Relaxed crystal structures

GaRe3N6 (P6322), relaxed in r2SCAN:
{"group": "P6_322", "cell": {"a": 4.836, "c": 10.675}, "sites": [["Ga", "2c", "1/3", "2/3", 0.25], ["Re", "6g", 0.3315, 0, 0], ["N", "12i", 0.6544, 0.9902, 0.1177]]}

MgRe2N4 (Cmc21), relaxed in r2SCAN:
{"group": "Cmc2_1", "cell": {"a": 11.408, "b": 5.601, "c": 4.841}, "sites": [["Mg", "4a", 0, 0.2859, 0.25], ["Re", "8b", 0.2461, 0.1249, 0.6959], ["N", "8b", 0.1396, 0.1284, 1.033], ["N", "8b", 0.3596, 0.1209, 1.0258]]}

MgRe2N4 (Cmm2), relaxed in r2SCAN:
{"group": "Cmm2", "cell": {"a": 11.267, "b": 5.591, "c": 4.832}, "sites": [["Mg", "2a", 0, 0, 0.977], ["Mg", "2b", 0, 0.5, 0.3585], ["Re", "4d", 0.246, 0, 0.3358], ["Re", "4c", 0.25, 0.25, 0.8325], ["N", "4d", 0.1377, 0, 0.6723], ["N", "4d", 0.3595, 0, 0.6618], ["N", "8f", 0.1373, 0.2521, 0.1677]]}

MgRe2N4 (P2), relaxed in r2SCAN:
{"group": "P2", "cell": {"a": 5.612, "b": 4.84, "c": 5.855, "beta": 105.06}, "sites": [["Mg", "1a", 0, 0, 0], ["Mg", "1c", 0.5, 0.4857, 0], ["Re", "1b", 0, 0.5772, 0.5], ["Re", "1d", 0.5, 0.5815, 0.5], ["Re", "2e", 0.2521, 0.0789, 0.5057], ["N", "2e", 0.0597, 0.2432, 0.7223], ["N", "2e", 0.1903, 0.7481, 0.2806], ["N", "2e", 0.3085, 0.7428, 0.7241], ["N", "2e", 0.4374, 0.2474, 0.2781]]}
